Relaxed crystal structures

Li2IrZn (F-43m), relaxed in r2SCAN:
{"group": "F-43m", "cell": {"a": 5.937}, "sites": [["Li", "4a", 0, 0, 0], ["Li", "4c", 0.25, 0.25, 0.25], ["Ir", "4b", 0.5, 0.5, 0.5], ["Zn", "4d", 0.75, 0.75, 0.75]]}

Li2MgIr (F-43m), relaxed in r2SCAN:
{"group": "F-43m", "cell": {"a": 6.159}, "sites": [["Li", "4a", 0, 0, 0], ["Li", "4c", 0.25, 0.25, 0.25], ["Ir", "4b", 0.5, 0.5, 0.5], ["Mg", "4d", 0.75, 0.75, 0.75]]}

Li2MgIr (Fm-3m), relaxed in r2SCAN:
{"group": "Fm-3m", "cell": {"a": 6.042}, "sites": [["Li", "8c", 0.25, 0.25, 0.25], ["Ir", "4a", 0, 0, 0], ["Mg", "4b", 0.5, 0.5, 0.5]]}

Li2SrIr (R-3m), relaxed in r2SCAN:
{"group": "R-3m", "cell": {"a": 4.342, "c": 14.556}, "sites": [["Ir", "3a", 0, 0, 0], ["Sr", "3b", 0, 0, 0.5], ["Li", "6c", 0, 0, 0.2963]]}

Sr2IrB (P-3m1), relaxed in r2SCAN:
{"group": "P-3m1", "cell": {"a": 5.106, "c": 4.145}, "sites": [["Ir", "1a", 0, 0, 0], ["B", "1b", 0, 0, 0.5], ["Sr", "2d", "1/3", "2/3", 0.2697]]}

Ca2IrB (P-3m1), relaxed in r2SCAN:
{"group": "P-3m1", "cell": {"a": 4.801, "c": 4.101}, "sites": [["Ir", "1a", 0, 0, 0], ["B", "1b", 0, 0, 0.5], ["Ca", "2d", "1/3", "2/3", 0.2643]]}

Na2IrB (P-3m1), relaxed in r2SCAN:
{"group": "P-3m1", "cell": {"a": 4.817, "c": 3.938}, "sites": [["Ir", "1a", 0, 0, 0], ["B", "1b", 0, 0, 0.5], ["Na", "2d", "1/3", "2/3", 0.2677]]}

Ca2IrBe (P-3m1), relaxed in r2SCAN:
{"group": "P-3m1", "cell": {"a": 4.871, "c": 4.379}, "sites": [["Ir", "1a", 0, 0, 0], ["Be", "1b", 0, 0, 0.5], ["Ca", "2d", "1/3", "2/3", 0.2253]]}

BaIrB2 (Amm2), relaxed in r2SCAN:
{"group": "Amm2", "cell": {"a": 4.938, "b": 4.81, "c": 6.46}, "sites": [["Ba", "2a", 0, 0, 0], ["Ir", "2b", 0.5, 0, 0.587], ["B", "4e", 0.5, 0.1795, 0.284]]}

BaIrBe2 (R-3m), relaxed in r2SCAN:
{"group": "R-3m", "cell": {"a": 3.982, "c": 16.846}, "sites": [["Ir", "3a", 0, 0, 0], ["Ba", "3b", 0, 0, 0.5], ["Be", "6c", 0, 0, 0.3197]]}

BaIrBe2 (P6/mmm), relaxed in r2SCAN:
{"group": "P6/mmm", "cell": {"a": 4.033, "c": 5.863}, "sites": [["Ir", "1a", 0, 0, 0], ["Ba", "1b", 0, 0, 0.5], ["Be", "2c", "1/3", "2/3", 0]]}

SrIrBe2 (R-3m), relaxed in r2SCAN:
{"group": "R-3m", "cell": {"a": 3.949, "c": 15.852}, "sites": [["Ir", "3a", 0, 0, 0], ["Sr", "3b", 0, 0, 0.5], ["Be", "6c", 0, 0, 0.317]]}
